Relaxed structures: amorphous SiO2/HfO2 with an oxide layer of 75% B and 25% Mg

Each slab has the added oxide between SiO2 below and HfO2 above. Learned potentials melted, quenched and relaxed it. DFT then relaxed only its middle, for up to 12 steps.

A slab (B6Hf24Mg2O107Si24), relaxed in r2SCAN:
163
Lattice="10.5 0 0 0 10.5 0 0 0 28" pbc="T T F"
O 2.121 7.28 5.041
O 0.8 4.905 5.057
O 3.674 9.359 5.346
O 0.813 2.128 5.402
O 10.127 7.461 5.412
O 4.831 1.484 5.45
O 3.021 3.514 5.518
Si 0.868 6.426 5.625
O 6.137 9.443 5.681
Si 1.425 3.586 5.805
O 0.05 10.174 5.815
Si 4.831 10.38 5.925
Si 3.241 7.932 6.013
Si 4.372 2.923 6.206
O 5.405 4.219 6.191
O 4.287 6.705 6.197
O 6.742 6.724 6.434
Si 9.913 8.779 6.365
Si 0.687 0.964 6.552
O 8.355 8.876 6.595
Si 6.857 8.357 6.677
Si 5.452 5.758 6.804
O 1.055 6.288 7.243
O 2.126 0.716 7.295
O 1.073 3.748 7.381
O 2.691 8.242 7.53
O 4.603 10.493 7.517
O 4.023 2.496 7.749
O 10.264 1.556 7.776
O 0.096 8.623 7.828
Si 3.498 0.993 8.147
Si 1.317 7.613 8.133
O 6.269 8.581 8.163
O 5.309 5.519 8.411
Si 0.381 2.865 8.535
O 9.896 3.921 9.275
O 1.446 2.236 9.542
O 3.581 0.695 9.727
Si 6.085 8.208 9.738
O 1.612 7.885 9.758
Si 4.861 5.558 9.957
O 9.736 6.56 10.138
O 4.887 7.177 10.165
O 5.71 9.645 10.313
O 3.475 4.753 10.364
Si 9.946 4.971 10.52
O 7.437 7.67 10.468
O 6.125 4.937 10.709
O 9.424 9.342 10.777
Si 4.389 10.34 10.862
Si 1.185 1.517 10.976
Si 8.969 7.776 10.952
O 1.396 10.412 10.989
Si 1.858 8.835 11.085
O 0.921 4.825 11.205
O 10.072 1.511 11.289
O 3.425 9.152 11.432
Si 2.402 4.203 11.52
O 8.692 4.573 11.453
Si 9.238 0.167 11.745
O 7.673 0.506 11.778
O 2.123 2.575 11.832
Si 7.127 4.412 11.828
O 4.971 0.899 11.931
O 6.716 2.893 12.054
Si 6.46 1.361 12.439
O 1.157 8.08 12.353
O 9.302 7.49 12.553
O 3.024 4.747 12.887
O 6.867 5.35 13.148
B 0.084 7.676 13.145
O 9.842 10.278 13.21
O 6.435 1.185 14.012
B 3.393 5.39 14.039
O 4.266 6.415 14.048
B 7.569 5.127 14.287
O 8.347 4.009 14.352
O 6.614 8.625 14.388
O 0.126 7.474 14.483
B 9.751 10.403 14.565
Mg 8.531 8.072 14.997
O 10.138 2.265 15.176
O 0.18 4.848 15.239
O 2.839 4.936 15.218
O 8.61 10.223 15.247
Hf 5.665 0.01 15.348
O 0.466 0.078 15.285
Hf 5.384 7.462 15.304
Si 9.565 3.743 15.398
O 7.434 5.999 15.361
O 4.133 9.047 15.419
O 3.886 1.075 15.486
Mg 3.077 2.966 15.759
Hf 2.446 10.166 15.998
B 0.249 1.372 16.111
Hf 1.309 6.217 16.116
O 1.6 1.713 16.503
O 1.976 8.139 16.501
O 6.519 0.985 16.859
O 8.876 3.844 16.893
O 9.065 8.434 16.928
O 6.358 9.012 16.902
O 5.828 3.59 17.05
O 5.569 6.49 17.133
O 9.88 1.103 17.274
Hf 7.098 5.014 17.315
Hf 8.129 10.264 17.376
O 2.815 3.65 17.566
O 0.136 6.22 17.69
O 2.765 6.034 17.886
O 2.419 10.275 17.941
B 3.312 4.776 18.238
Hf 6.06 2.223 18.487
Hf 2.418 8.11 18.508
Hf 2.355 1.886 18.578
Hf 9.304 2.621 18.588
O 7.68 6.446 18.643
Hf 9.47 7.5 18.597
Hf 6.106 7.868 18.554
O 4.249 1.579 18.786
O 7.89 1.189 18.877
O 7.587 3.767 19.033
O 4.271 8.633 19.041
O 0.676 3.095 19.053
O 0.61 8.702 19.126
O 7.779 9.019 19.083
O 4.244 4.547 19.175
O 2.446 2.491 20.713
O 5.943 2.493 20.715
O 9.445 2.487 20.717
O 2.445 7.739 20.729
O 5.944 7.74 20.729
O 9.444 7.736 20.728
O 2.445 5.017 20.914
O 5.951 5.017 20.919
O 9.448 5.015 20.915
O 2.446 10.265 20.916
O 5.948 10.265 20.919
O 9.446 10.26 20.921
Hf 0.696 3.903 21.199
Hf 4.197 3.905 21.199
Hf 7.698 3.903 21.202
Hf 0.697 9.151 21.212
Hf 4.196 9.152 21.212
Hf 7.695 9.15 21.214
Hf 2.447 1.242 22.298
Hf 5.947 1.241 22.3
Hf 9.447 1.236 22.301
Hf 2.447 6.484 22.308
Hf 5.948 6.486 22.31
Hf 9.448 6.483 22.308
O 0.697 0.093 22.731
O 4.197 0.094 22.729
O 7.697 0.092 22.734
O 0.699 2.531 22.67
O 4.193 2.533 22.67
O 7.692 2.53 22.672
O 0.696 5.337 22.73
O 4.196 5.338 22.728
O 7.702 5.337 22.733
O 0.697 7.778 22.684
O 4.195 7.779 22.684
O 7.692 7.777 22.686

A slab (B6Hf24Mg2O107Si24), relaxed in r2SCAN:
163
Lattice="10.5 0 0 0 10.5 0 0 0 28" pbc="T T F"
O 8.537 1.519 5.033
O 7.318 6.586 5.135
O 7.627 9.33 5.069
O 8.149 4.062 5.308
O 9.685 7.836 5.265
O 0.241 3.421 5.376
O 1.026 5.926 5.539
Si 9.214 2.897 5.692
O 5.529 4.662 5.68
Si 8.112 7.9 5.699
Si 7.677 0.293 5.764
O 2.837 4.144 5.927
Si 7.079 5.138 5.869
Si 0.442 7.311 6.118
O 6.146 0.677 6.197
Si 1.261 4.443 6.177
O 1.574 8.473 6.384
Si 4.309 4.074 6.606
O 4.557 2.524 6.918
O 8.451 0.153 7.181
O 9.367 2.627 7.29
O 7.882 7.853 7.32
Si 5.653 1.527 7.516
O 7.405 5.312 7.461
O 10.353 6.924 7.569
O 3.285 7.091 7.681
O 0.984 4.418 7.796
Si 2.449 8.462 7.767
Si 8.473 1.536 8.05
O 4.376 4.827 8.04
O 7.002 2.208 8.12
O 3.362 9.729 8.115
Si 7.291 6.694 8.309
O 5.745 7.101 8.458
Si 4.351 6.326 8.616
O 5.095 0.747 8.769
Si 0.144 7.507 9.068
O 1.521 8.345 9.074
Si 3.637 0.316 9.271
O 2.389 1.376 9.306
O 9.147 0.981 9.4
Si 0.716 4.583 9.378
O 9.633 8.673 9.569
O 7.943 6.48 9.765
O 2.132 4.033 9.942
O 0.384 6.113 9.865
O 10.041 3.657 10.055
O 3.928 6.238 10.184
Si 9.26 10.105 10.237
Si 2.551 2.575 10.433
O 4.18 2.428 10.708
O 3.997 0.032 10.892
O 7.766 9.848 10.861
Si 7.624 6.201 11.357
O 10.294 10.49 11.444
B 4.285 1.284 11.478
Si 9.616 3.781 11.634
O 6.068 5.891 11.577
Si 4.455 5.895 11.695
O 8.357 4.81 11.785
O 1.911 2.288 11.886
O 8.078 7.573 12.139
O 9.309 2.318 12.346
O 0.34 4.608 12.3
Si 7.68 9.156 12.32
O 3.853 4.571 12.426
O 4.06 7.156 12.655
Si 9.814 0.783 12.795
O 4.431 1.38 12.811
O 6.336 9.335 13.16
O 8.617 10.187 13.288
Hf 3.044 3.014 13.416
O 1.627 6.762 13.449
Mg 4.477 9.955 13.395
Si 0.721 5.432 13.633
O 0.334 0.922 13.996
Si 3.103 7.213 13.971
O 9.845 5.955 14.288
O 1.65 4.312 14.4
O 3.315 8.741 14.509
O 7.525 6.077 14.709
O 2.512 1.296 14.778
B 8.729 5.458 14.892
O 5.184 0.103 15.142
B 1.231 0.781 15.074
O 5.921 7.746 15.248
Hf 7.099 9.644 15.226
O 3.962 3.292 15.261
O 3.521 6.363 15.293
O 8.882 4.321 15.65
B 6.641 6.63 15.635
O 8.521 8.475 15.842
O 8.139 0.843 15.858
Mg 7.72 2.788 15.944
O 0.887 0.269 16.247
Hf 4.135 1.41 16.186
Hf 2.793 4.691 16.256
Hf 4.303 8.557 16.421
O 6.021 2.397 16.779
O 6.474 6.094 16.866
O 1.552 3.068 16.965
O 1.049 5.651 16.957
B 9.262 8.256 16.986
O 0.092 8.399 16.97
B 8.829 1.01 17.089
O 6.122 9.435 17.116
O 3.317 10.228 17.051
O 9.171 2.33 17.344
Hf 10.188 4.155 17.388
O 2.946 7.819 17.694
Hf 1.439 9.523 17.879
O 8.849 0.034 18.008
O 3.39 4.98 18.09
O 8.506 7.886 18.126
O 3.901 2.122 18.218
O 8.934 5.137 18.423
Hf 5.778 2.6 18.697
Hf 7.284 6.157 18.713
Hf 1.943 6.286 18.747
Hf 2.046 2.531 18.825
Hf 7.266 9.513 18.783
O 1.196 0.784 19.073
O 0.926 4.273 19.235
O 6.19 4.455 19.242
O 6.265 0.786 19.27
O 6.22 7.833 19.313
O 0.991 7.948 19.316
O 2.208 2.604 20.925
O 7.455 2.609 20.904
O 2.206 6.109 20.928
O 7.453 6.113 20.907
O 2.207 9.611 20.926
O 7.453 9.62 20.903
O 4.926 2.611 21.108
O 10.18 2.606 21.112
O 4.924 6.113 21.105
O 10.181 6.109 21.115
O 4.924 9.612 21.106
O 10.18 9.608 21.11
Hf 0.798 0.857 21.407
Hf 6.043 0.862 21.387
Hf 0.795 4.357 21.41
Hf 6.042 4.362 21.388
Hf 0.796 7.86 21.409
Hf 6.041 7.864 21.386
Hf 3.462 2.608 22.507
Hf 8.703 2.607 22.493
Hf 3.463 6.11 22.507
Hf 8.703 6.11 22.494
Hf 3.462 9.61 22.508
Hf 8.704 9.611 22.492
O 2.167 0.862 22.884
O 4.612 0.859 22.924
O 7.411 0.866 22.864
O 9.853 0.857 22.926
O 2.166 4.359 22.884
O 4.61 4.362 22.922
O 7.41 4.364 22.861
O 9.849 4.357 22.925
O 2.167 7.861 22.884
O 4.611 7.86 22.923
O 7.411 7.869 22.857
O 9.851 7.861 22.927

A slab (B6Hf24Mg2O107Si24), relaxed in r2SCAN:
163
Lattice="10.5 0 0 0 10.5 0 0 0 28" pbc="T T F"
O 0.289 7.352 5.045
O 8.168 8.371 5.044
O 7.539 0.433 5.204
O 2.95 8.216 5.25
O 5.524 9.154 5.175
O 8.546 5.795 5.253
O 7.878 3.098 5.579
Si 9.219 7.242 5.578
Si 7.068 9.426 5.645
O 3.415 0.221 5.906
Si 4.06 9.236 5.905
O 9.895 1.526 5.972
O 10.325 4.081 5.95
Si 1.636 7.568 5.972
Si 8.265 1.59 6.081
O 1.94 2.366 6.099
Si 8.732 4.411 6.072
Si 0.412 2.685 6.515
O 2.099 6.208 6.744
Si 2.875 1.327 6.95
O 9.375 7.399 7.196
O 1.203 8.597 7.161
O 7.112 9.356 7.277
O 4.313 8.902 7.456
O 4.19 2.051 7.595
O 8.316 4.594 7.616
O 7.849 1.303 7.659
O 9.588 9.929 7.909
Si 10.303 8.498 7.959
O 1.874 0.763 8.14
O 0.317 2.795 8.144
O 5.764 4.244 8.145
O 3.12 4.274 8.17
Si 2.657 5.803 8.219
Si 8.041 10.284 8.245
Si 4.426 3.384 8.498
O 3.954 6.67 8.675
Si 7.292 4.198 8.81
Si 4.622 8.144 8.866
Si 0.839 1.571 9.149
O 1.492 5.977 9.342
O 6.172 8.051 9.461
O 0.177 8.205 9.484
O 7.19 0.171 9.602
O 7.457 2.798 9.615
O 10.335 0.516 9.938
O 4.379 2.899 10.016
O 7.734 5.228 9.983
O 3.84 8.978 10.017
O 1.458 2.346 10.421
Si 0.715 6.962 10.362
Si 7.288 1.524 10.574
Si 6.936 8.484 10.878
O 8.493 9.07 10.858
O 9.858 3.862 11.021
O 9.895 6.375 11.042
Si 8.872 5.141 11.145
Si 9.452 10.396 11.173
Si 4.494 2.082 11.39
Si 4.29 9.592 11.449
O 3.782 0.63 11.48
O 8.503 1.146 11.571
O 6.067 1.798 11.575
Si 0.762 3.25 11.591
O 1.648 7.475 11.565
O 5.9 9.487 11.641
O 1.99 4.357 11.848
O 7.033 7.159 11.771
O 10.398 9.981 12.399
O 3.93 3.051 12.541
O 8.114 5.251 12.597
O 3.657 8.696 12.629
B 2.914 3.905 12.759
B 7.27 6.324 12.834
O 0.524 2.562 12.99
Si 2.308 7.901 12.959
B 0.335 9.712 13.634
O 2.565 6.623 13.916
O 1.38 8.883 13.856
O 6.702 6.559 14.038
O 2.736 4.28 14.084
B 2.089 5.466 14.433
Mg 0.843 3.257 14.698
O 10.254 10.176 14.824
O 8.266 8.828 14.853
O 4.884 9.202 15.213
O 3.948 1.341 15.294
O 1.034 5.251 15.268
Hf 6.449 8.08 15.324
B 9.283 9.407 15.476
O 1.482 1.708 15.665
B 2.795 1.39 15.916
Hf 4.868 0.042 16.709
O 9.509 9.414 16.846
O 6.266 6.799 16.946
O 9.675 4.161 17.019
O 6.637 9.359 17.006
Hf 0.669 0.348 17.139
O 6.304 1.383 17.109
O 2.848 4.001 17.102
O 6.198 4.257 17.145
O 2.827 0.808 17.25
O 9.554 1.433 17.16
O 2.761 6.582 17.174
O 9.682 6.645 17.176
Hf 0.949 5.345 17.397
Hf 7.992 5.303 17.476
Hf 4.442 5.241 17.563
Mg 7.945 0.212 17.678
O 1.113 9.113 18.226
O 4.377 9.104 18.226
Hf 6.223 2.692 18.628
Hf 9.677 2.796 18.638
Hf 2.766 7.941 18.632
Hf 9.731 8.046 18.59
Hf 6.324 8.111 18.625
Hf 2.799 2.634 18.656
O 0.991 3.883 18.807
O 7.981 3.962 18.918
O 0.949 1.355 18.957
O 4.459 3.929 19.018
O 7.896 6.62 19.038
O 8.075 9.122 19.01
O 4.5 1.442 19.096
O 0.969 6.665 19.081
O 4.549 6.656 19.084
O 7.953 1.487 19.175
O 2.735 2.556 20.748
O 6.231 2.553 20.747
O 9.734 2.551 20.747
O 2.727 7.805 20.743
O 6.234 7.802 20.745
O 9.736 7.802 20.745
O 2.734 0.03 20.939
O 6.233 0.026 20.937
O 9.734 0.026 20.936
O 2.732 5.278 20.938
O 6.234 5.276 20.939
O 9.733 5.273 20.934
Hf 0.984 1.146 21.23
Hf 4.484 1.147 21.231
Hf 7.984 1.144 21.229
Hf 0.982 6.396 21.227
Hf 4.483 6.394 21.226
Hf 7.985 6.393 21.227
Hf 2.733 3.811 22.331
Hf 6.233 3.809 22.33
Hf 9.733 3.809 22.329
Hf 2.732 9.059 22.327
Hf 6.233 9.059 22.327
Hf 9.733 9.058 22.328
O 0.983 2.518 22.702
O 4.484 2.519 22.703
O 7.983 2.517 22.699
O 0.983 7.767 22.701
O 4.479 7.769 22.694
O 7.985 7.767 22.697
O 0.981 4.96 22.756
O 4.482 4.961 22.756
O 7.985 4.96 22.757
O 0.982 10.209 22.757
O 4.484 10.209 22.756
O 7.982 10.208 22.756

A slab (B6Hf24Mg2O107Si24), relaxed in r2SCAN:
163
Lattice="10.5 0 0 0 10.5 0 0 0 28" pbc="T T F"
O 8.62 4.161 5.019
O 5.714 4.137 5.212
O 0.747 5.16 5.177
O 2.702 7.331 5.305
O 5.277 7.773 5.491
O 3.892 2.138 5.639
O 7.341 6.293 5.628
Si 7.195 4.681 5.69
Si 10.064 4.243 5.839
O 3.81 9.864 5.816
O 3.202 4.806 5.928
Si 2.022 5.938 5.894
Si 4.367 3.67 6.062
Si 3.845 8.242 6.059
O 0.061 2.708 6.188
Si 6.628 7.547 6.345
O 7.486 8.92 6.277
O 9.301 0.423 6.457
Si 3.911 0.792 6.597
Si 8.727 9.537 7.109
O 7.202 4.192 7.228
O 9.757 8.275 7.191
Si 9.943 1.676 7.312
O 9.688 4.899 7.29
O 1.394 6.51 7.277
O 2.667 0.768 7.608
O 5.21 1.019 7.593
O 4.679 3.568 7.651
O 3.847 7.892 7.663
O 6.277 7.185 7.912
Si 0.535 7.675 7.997
Si 8.517 4.153 8.147
O 1.433 8.998 8.241
O 8.979 2.593 8.264
O 0.371 0.977 8.444
Si 1.675 0.043 8.645
Si 5.148 2.332 8.58
O 8.257 10.079 8.559
Si 4.896 7.31 8.77
O 6.465 2.807 9.396
O 8.313 5.042 9.436
O 4.298 6.001 9.466
O 0.209 7.172 9.552
O 4.178 1.795 9.763
O 5.172 8.493 9.829
O 2.18 0.126 10.157
Si 8.242 10.162 10.188
O 9.733 0.023 10.815
O 7.335 0.87 10.834
O 1.961 5.601 10.779
O 7.907 8.702 10.806
Si 3.425 0.888 10.876
Si 6.889 2.449 10.927
Si 3.543 5.886 10.913
Si 8.437 5.011 11.031
Si 0.607 6.482 10.99
O 8.074 3.465 11.421
O 9.927 5.458 11.44
Si 4.663 8.61 11.363
O 4.343 4.69 11.628
O 7.384 6.137 11.56
O 3.601 7.393 11.552
O 4.228 10.141 11.582
O 2.974 1.919 11.978
O 5.686 2.712 11.974
Si 7.349 7.711 11.969
O 0.807 7.529 12.26
O 5.867 8.191 12.344
Si 10.056 0.274 12.356
B 4.695 3.588 12.372
O 0.534 1.365 12.804
O 8.206 7.802 13.337
O 9.316 9.934 13.405
O 4.134 3.438 13.609
Hf 2.121 2.344 13.713
O 1.242 4.088 13.764
Si 1.135 7.518 13.88
O 2.69 7.072 14.106
B 8.366 9.139 14.181
O 7.147 9.858 14.297
O 8.697 4.394 14.431
O 0.101 6.51 14.63
O 1.134 9.012 14.555
O 2.523 0.464 14.796
B 7.607 3.612 14.812
O 7.64 2.26 15.045
O 6.423 4.265 15.024
B 3.704 7.081 14.996
Hf 8.479 6.716 15.194
Hf 0.123 4.354 15.32
O 4.505 8.14 15.285
B 1.636 10.04 15.294
O 8.879 8.617 15.412
O 0.157 2.362 15.604
O 2.882 2.824 15.582
Hf 4.544 4.036 15.551
O 6.577 7.032 15.687
Hf 6.934 0.554 15.79
O 3.819 5.934 15.805
B 5.762 8.067 15.939
O 5.067 0.936 16.284
O 1.355 10.334 16.644
O 9.067 5.46 16.659
Hf 3.191 1.286 16.761
O 6.09 9.08 16.837
O 1.409 4.849 16.942
O 8.499 0.416 17.11
Hf 10.343 1.398 17.297
O 4.576 3.318 17.357
Hf 2.751 6.395 17.635
O 1.501 7.732 17.849
O 1.774 2.038 18.072
O 9.888 3.009 18.261
O 4.365 7.422 18.274
O 8.423 7.629 18.284
Hf 8.559 5.699 18.535
Hf 4.989 9.198 18.635
Hf 8.474 9.509 18.634
Hf 1.172 3.862 18.699
Mg 1.514 9.429 18.67
O 3.379 10.328 18.714
Mg 5.027 4.317 18.891
O 10.267 10.389 19.032
O 3.064 5.061 19.124
O 6.734 5.216 19.13
O 10.377 5.395 19.248
O 6.705 10.23 19.185
O 1.49 3.934 20.799
O 4.988 3.94 20.797
O 8.496 3.934 20.799
O 1.493 9.183 20.807
O 4.992 9.188 20.805
O 8.501 9.183 20.808
O 1.488 1.211 21.002
O 4.99 1.213 20.996
O 8.493 1.21 21.001
O 1.491 6.462 21
O 4.993 6.466 20.992
O 8.493 6.463 20.996
Hf 3.239 0.1 21.289
Hf 6.74 0.101 21.289
Hf 10.242 0.098 21.293
Hf 10.242 5.349 21.285
Hf 3.242 5.351 21.28
Hf 6.742 5.353 21.28
Hf 1.489 2.689 22.387
Hf 4.989 2.689 22.381
Hf 8.491 2.687 22.385
Hf 1.492 7.935 22.391
Hf 4.994 7.936 22.387
Hf 8.495 7.933 22.39
O 3.24 1.543 22.811
O 6.738 1.543 22.809
O 10.239 1.541 22.815
O 3.239 3.984 22.755
O 6.738 3.983 22.751
O 10.24 3.983 22.761
O 3.246 6.789 22.808
O 6.742 6.79 22.808
O 10.241 6.788 22.813
O 3.241 9.232 22.763
O 6.743 9.232 22.761
O 10.245 9.23 22.77

A slab (B6Hf24Mg2O107Si24), relaxed in r2SCAN:
163
Lattice="10.5 0 0 0 10.5 0 0 0 28" pbc="T T F"
O 6.755 5.609 5.049
O 3.919 6.022 5.039
O 9.316 6.219 5.056
O 10.026 8.776 5.056
O 8.464 3.611 5.223
O 1.366 6.71 5.222
O 8.96 0.891 5.438
Si 8.218 5.173 5.622
Si 10.4 7.28 5.623
O 2.693 2.35 5.736
Si 5.292 5.45 5.723
O 5.055 3.831 5.79
O 0.951 0.298 5.903
Si 9.948 10.167 5.906
Si 8.991 2.382 6.143
Si 2.692 6.386 6.074
O 4.995 1.237 6.43
Si 4.161 2.634 6.408
O 0.071 2.704 6.415
Si 1.38 1.749 6.501
O 3.12 7.67 6.967
O 5.299 9.043 7.042
O 5.401 6.365 7.089
O 2.547 5.173 7.167
O 8.339 5.241 7.242
O 10.437 7.407 7.254
O 9.418 9.768 7.404
O 8.08 2.36 7.496
Si 5.199 0.071 7.557
Si 4.609 7.704 7.625
O 3.86 3.095 7.93
O 1.715 1.569 8.065
O 6.625 0.3 8.264
Si 9.597 8.398 8.254
O 3.906 0.121 8.535
Si 3.162 4.442 8.494
O 8.208 7.57 8.523
Si 7.797 1.306 8.693
Si 8.342 5.941 8.682
Si 2.646 0.898 9.186
O 4.442 5.092 9.178
O 4.858 7.609 9.218
O 9.504 5.214 9.543
O 6.891 5.747 9.541
O 10.458 8.482 9.601
O 2.108 4.397 9.702
Si 5.328 6.191 9.943
O 8.506 1.358 10.031
O 1.848 10.344 10.079
O 2.937 2.086 10.23
Si 2.19 3.327 10.944
Si 10.237 5.025 10.978
Si 0.125 8.027 11.166
O 0.562 3.601 11.285
O 0.472 6.423 11.267
O 4.707 6.226 11.448
O 3.921 9.739 11.51
Si 2.325 10.022 11.607
O 6.509 8.738 11.7
O 9.189 8.355 11.805
O 1.344 8.761 11.928
O 7.521 6.358 12.056
O 9.161 4.679 12.172
B 7.813 5.072 12.262
O 2.916 3.277 12.373
Si 7.742 7.936 12.401
O 6.919 4.078 12.506
Si 5.167 9.296 12.477
O 2.045 0.751 12.616
Mg 10.017 3.006 13.127
Si 4.316 6.47 13.059
O 5.66 0.095 13.312
O 4.519 8.075 13.314
Si 2.409 2.118 13.492
B 7.098 3.297 13.618
O 2.887 5.989 13.716
O 5.465 5.708 13.866
O 8.298 2.733 13.955
O 7.753 8.129 13.979
O 1.084 2.716 14.111
O 3.57 1.786 14.554
O 6.106 3.101 14.568
Hf 5.337 1.052 14.969
O 7.751 5.098 15.354
Hf 5.713 5.106 15.687
Hf 2.49 5.662 15.721
O 9.98 6.603 15.683
Hf 8.148 7.221 15.666
O 4.856 9.821 15.817
O 4.154 6.751 15.96
Hf 8.101 3.036 16.096
O 9.757 2.022 16.161
O 3.942 4.325 16.436
O 6.794 1.402 16.494
O 1.156 4.403 16.638
O 6.273 6.984 16.608
B 4.987 7.437 16.756
O 8.434 8.746 16.875
O 1.675 7.02 17.011
B 4.632 9.676 17.138
O 6.555 3.958 17.335
Hf 0.644 2.523 17.441
Hf 10.336 5.805 17.448
O 9.23 4.074 17.602
O 4.507 8.38 17.642
O 1.21 0.549 17.681
O 4.629 0.283 17.93
O 8.517 6.467 18.367
O 8.609 0.417 18.529
Hf 6.579 0.959 18.505
O 2.602 2.774 18.454
Hf 4.16 4.065 18.539
B 1.13 9.973 18.483
O 3.316 5.812 18.788
Hf 8.452 8.721 18.764
Hf 2.29 7.39 18.916
Mg 3.114 0.924 18.985
Hf 7.587 4.612 18.97
O 2.348 9.493 18.956
O 0.038 9.303 19.057
O 10.28 2.189 19.224
O 5.319 2.473 19.232
O 5.841 5.566 19.202
O 0.626 6.248 19.242
O 6.631 9.502 19.17
B 9.013 1.491 19.352
O 7.898 2.427 19.355
O 4.064 0.766 20.813
O 9.314 0.771 20.811
O 4.067 4.267 20.814
O 9.317 4.272 20.812
O 4.069 7.772 20.816
O 9.321 7.764 20.814
O 1.339 0.766 21.007
O 6.588 0.767 21.01
O 1.342 4.267 21.009
O 6.592 4.268 21.008
O 1.347 7.766 21.007
O 6.594 7.765 21.009
Hf 0.225 2.517 21.294
Hf 5.474 2.518 21.297
Hf 0.227 6.018 21.298
Hf 5.478 6.016 21.298
Hf 0.227 9.515 21.294
Hf 5.475 9.515 21.298
Hf 2.81 0.765 22.396
Hf 8.059 0.767 22.395
Hf 2.81 4.264 22.397
Hf 8.062 4.267 22.397
Hf 2.813 7.765 22.399
Hf 8.064 7.766 22.398
O 1.661 2.514 22.823
O 4.101 2.516 22.766
O 6.911 2.518 22.824
O 9.352 2.519 22.763
O 1.663 6.017 22.827
O 4.104 6.014 22.767
O 6.915 6.016 22.826
O 9.355 6.016 22.769
O 1.662 9.515 22.823
O 4.104 9.518 22.771
O 6.913 9.515 22.824
O 9.354 9.519 22.762

A slab (B6Hf24Mg2O107Si24), relaxed in r2SCAN:
163
Lattice="10.5 0 0 0 10.5 0 0 0 29" pbc="T T F"
O 10.116 6.56 5.545
O 10.09 9.16 5.476
O 9.346 1.275 5.56
O 9.196 4.045 5.691
O 2.081 8.043 5.785
Si 0.441 7.893 6.057
O 7.469 5.895 6.226
Si 9.087 5.543 6.336
O 7.614 9.796 6.348
Si 9.2 10.285 6.251
O 4.703 9.292 6.375
O 5.853 1.203 6.542
Si 9.341 2.633 6.48
O 4.55 5.86 6.532
Si 3.198 8.731 6.857
Si 6.062 10.117 6.887
O 5.995 3.833 7.003
Si 6.083 5.442 6.999
O 0.166 2.857 7.382
Si 6.465 2.39 7.485
O 8.076 2.392 7.46
O 2.293 9.936 7.451
Si 3.392 6.002 7.733
O 0.282 7.858 7.698
O 10.027 10.475 7.657
O 1.754 5.787 7.8
O 9.614 5.577 7.913
O 3.493 7.612 8.01
O 6.267 6.156 8.442
Si 1.002 10.329 8.351
Si 0.398 6.431 8.509
O 6.15 9.936 8.503
O 3.85 4.76 8.703
O 1.461 1.271 8.932
Si 0.568 2.601 8.924
O 6.029 2.026 9.002
O 1.507 3.76 9.44
Si 6.3 0.573 9.662
O 9.685 2.482 9.735
O 0.738 9.569 9.808
Si 2.984 4.117 9.968
Si 6.473 6.234 10.028
O 0.565 6.62 10.06
O 7.793 0.619 10.283
O 7.868 6.944 10.527
O 5.249 7.208 10.51
O 3.631 2.776 10.618
O 6.465 4.721 10.695
O 5.14 0.519 10.777
Si 8.913 1.65 10.859
O 2.631 5.239 11.078
Si 0.257 9.803 11.346
Si 1.083 5.766 11.365
O 10.023 0.751 11.615
Si 4.442 1.755 11.584
O 10.473 4.699 11.703
O 9.556 8.725 11.691
O 8.168 2.788 11.792
Si 8.164 7.944 11.798
Si 6.814 3.701 11.917
Si 5.329 8.021 11.918
O 6.774 8.827 11.923
O 5.594 2.701 12.26
O 4.043 8.874 12.315
O 1.533 9.777 12.36
O 1.347 6.944 12.502
O 3.594 0.959 12.727
O 5.547 6.781 12.961
Si 3.007 9.923 13.04
O 7.18 4.64 13.218
O 8.182 7.017 13.182
Mg 9.663 4.383 13.373
Si 6.868 6.182 13.662
B 1.214 6.593 13.8
O 0.767 5.319 14.103
O 3.079 9.763 14.664
O 1.423 7.356 14.916
O 2.529 2.231 15.138
O 6.389 6.248 15.222
O 9.218 4.417 15.264
Mg 3.989 1.119 15.398
O 7.649 2.622 15.471
B 5.463 7.378 15.473
O 4.206 6.88 15.611
O 5.915 8.605 15.622
B 6.356 2.202 15.693
O 5.303 3.092 15.701
O 6.044 0.859 15.787
B 2.218 3.238 15.873
B 8.131 3.868 15.874
O 2.86 4.524 15.938
Hf 0.83 5.424 16.121
Hf 4.803 4.983 16.368
Hf 2.528 8.454 16.384
O 1.039 3.377 16.627
O 7.459 4.509 16.886
Hf 5.708 9.865 17.224
O 3.962 0.461 17.282
O 1.662 6.811 17.342
O 1.235 9.582 17.341
O 10.167 5.151 17.731
O 4.162 8.457 17.712
O 7.695 9.796 17.892
O 7.284 6.872 18.044
O 4.573 5.69 18.105
O 9.833 1.57 18.637
O 7.211 2.603 18.628
Hf 0.526 3.287 18.644
Hf 8.163 5.208 18.648
O 4.81 2.893 18.727
O 1.938 1.832 18.87
Hf 0.833 0.081 18.997
B 6.067 3.299 18.978
O 5.856 0.388 19.148
Hf 7.964 0.882 19.175
Hf 3.914 1.12 19.16
Hf 7.952 8.227 19.236
Hf 0.936 6.348 19.284
Hf 4.382 7.216 19.35
O 1.869 4.556 19.463
O 9.472 6.925 19.451
O 6.36 4.488 19.63
O 9.468 9.749 19.716
O 2.615 10.042 19.746
O 9.517 4.116 19.781
O 2.503 7.372 19.816
O 6.021 8.35 19.817
O 0.763 0.574 21.323
O 4.275 0.569 21.328
O 7.775 0.574 21.325
O 0.758 5.822 21.32
O 4.274 5.819 21.322
O 7.762 5.824 21.323
O 0.763 3.298 21.514
O 4.266 3.293 21.512
O 7.764 3.297 21.516
O 0.769 8.549 21.51
O 4.271 8.546 21.515
O 7.77 8.547 21.52
Hf 2.515 4.412 21.801
Hf 6.015 4.416 21.806
Hf 9.513 4.417 21.804
Hf 2.52 9.665 21.807
Hf 6.022 9.664 21.809
Hf 9.519 9.669 21.807
Hf 0.764 1.832 22.905
Hf 4.267 1.831 22.907
Hf 7.767 1.831 22.907
Hf 0.766 7.082 22.9
Hf 4.269 7.079 22.904
Hf 7.768 7.079 22.908
O 2.517 0.54 23.274
O 6.023 0.541 23.278
O 9.52 0.54 23.281
O 2.516 2.981 23.332
O 6.013 2.982 23.335
O 9.514 2.983 23.334
O 2.516 5.789 23.266
O 6.017 5.789 23.28
O 9.513 5.79 23.276
O 2.517 8.229 23.332
O 6.017 8.231 23.337
O 9.522 8.232 23.334
